Relaxed crystal structures

Ge2SeS (R3m), relaxed in HSE06:
{"group": "R3m", "cell": {"a": 3.833, "c": 21.163}, "sites": [["S", "3a", 0, 0, 0], ["Ge", "3a", 0, 0, 0.7241], ["Se", "3a", 0, 0, 0.4974], ["Ge", "3a", 0, 0, 0.2293]]}

GeSe (R3m), relaxed in HSE06:
{"group": "R3m", "cell": {"a": 3.928, "c": 10.486}, "sites": [["Ge", "3a", 0, 0, 0.7942], ["Se", "3a", 0, 0, 0.3333]]}

Pb2SeS (R-3m), relaxed in HSE06:
{"group": "R-3m", "cell": {"a": 4.295, "c": 21.045}, "sites": [["S", "3a", 0, 0, 0], ["Se", "3b", 0, 0, 0.5], ["Pb", "6c", 0, 0, 0.253]]}

Sn2SeS (R3m), relaxed in HSE06:
{"group": "R3m", "cell": {"a": 4.154, "c": 21.338}, "sites": [["S", "3a", 0, 0, 0], ["Sn", "3a", 0, 0, 0.7313], ["Se", "3a", 0, 0, 0.4985], ["Sn", "3a", 0, 0, 0.2375]]}

Ge2SeS (R-3m), relaxed in HSE06:
{"group": "R-3m", "cell": {"a": 3.896, "c": 19.071}, "sites": [["S", "3a", 0, 0, 0], ["Se", "3b", 0, 0, 0.5], ["Ge", "6c", 0, 0, 0.2534]]}

Sn2SeS (Pmc21), relaxed in HSE06:
{"group": "Pmc2_1", "cell": {"a": 4.051, "b": 4.579, "c": 11.5}, "sites": [["Sn", "2a", 0, 0.1054, 0], ["Sn", "2b", 0.5, 0.3568, 0.2421], ["Se", "2a", 0, 0.2386, 0.765], ["S", "2b", 0.5, 0.2596, 0.4655]]}

RuSb2S (P21/c), relaxed in r2SCAN:
{"group": "P2_1/n", "cell": {"a": 8.876, "b": 9.446, "c": 8.73, "beta": 90.15}, "sites": [["Ru", "4e", 0.2451, 0.2502, 0.2438], ["Ru", "4e", 0.7542, 0.2509, 0.2579], ["S", "4e", -0.0014, 0.3101, 0.1425], ["S", "4e", 0.3487, 0.1496, 0.0001], ["Sb", "4e", -0.0016, 0.2908, 0.8646], ["Sb", "4e", 0.3468, 0.8472, -0.0009], ["Sb", "4e", 0.1595, 0.0017, 0.3381], ["Sb", "4e", 0.8408, -0.0009, 0.3379]]}

La2GeS (I41/amd), relaxed in r2SCAN:
{"group": "I4_1/amd", "origin": 1, "cell": {"a": 6.089, "c": 12.256}, "sites": [["Ge", "4a", 0, 0, 0], ["S", "4b", 0, 0, 0.5], ["La", "8e", 0, 0, 0.2513]]}

In2SnS (I-42d), relaxed in HSE06:
{"group": "I-42d", "cell": {"a": 6.232, "c": 12.789}, "sites": [["In", "8d", 0.2665, 0.25, 0.125], ["Sn", "4a", 0, 0, 0], ["S", "4b", 0, 0, 0.5]]}

In2GeS (Pna21), relaxed in HSE06:
{"group": "Pna2_1", "cell": {"a": 7.476, "b": 8.493, "c": 7.018}, "sites": [["Ge", "4a", 0.0951, 0.1221, 0], ["S", "4a", 0.0794, 0.6265, 0.0001], ["In", "4a", 0.0853, 0.1192, 0.3719], ["In", "4a", 0.0781, 0.6317, 0.3778]]}

Sn2SeS (Pmn21), relaxed in r2SCAN:
{"group": "Pmn2_1", "cell": {"a": 4.038, "b": 11.501, "c": 4.643}, "sites": [["Sn", "2a", 0, 0.8664, 0.11], ["Se", "2a", 0, 0.1036, 0.0058], ["Sn", "2a", 0, 0.374, 0.3501], ["S", "2a", 0, 0.5958, 0.4855]]}

Sn2TeS (Pmn21), relaxed in r2SCAN:
{"group": "Pmn2_1", "cell": {"a": 4.186, "b": 11.776, "c": 4.842}, "sites": [["Sn", "2a", 0, 0.8587, 0.085], ["Te", "2a", 0, 0.1089, 0.0021], ["Sn", "2a", 0, 0.3795, 0.352], ["S", "2a", 0, 0.5908, 0.5117]]}

Pb2TeS (Pmn21), relaxed in r2SCAN:
{"group": "Pmn2_1", "cell": {"a": 4.427, "b": 12.448, "c": 4.591}, "sites": [["Pb", "2a", 0, 0.8591, 0.1236], ["Te", "2a", 0, 0.1261, 0.138], ["Pb", "2a", 0, 0.3843, 0.06], ["S", "2a", 0, 0.6212, 0.1648]]}

Sn2TeS (Pmn21), relaxed in HSE06:
{"group": "Pmn2_1", "cell": {"a": 4.187, "b": 11.733, "c": 4.791}, "sites": [["Sn", "2a", 0, 0.8582, 0.083], ["Te", "2a", 0, 0.1084, 0.0032], ["Sn", "2a", 0, 0.379, 0.3535], ["S", "2a", 0, 0.5907, 0.5123]]}
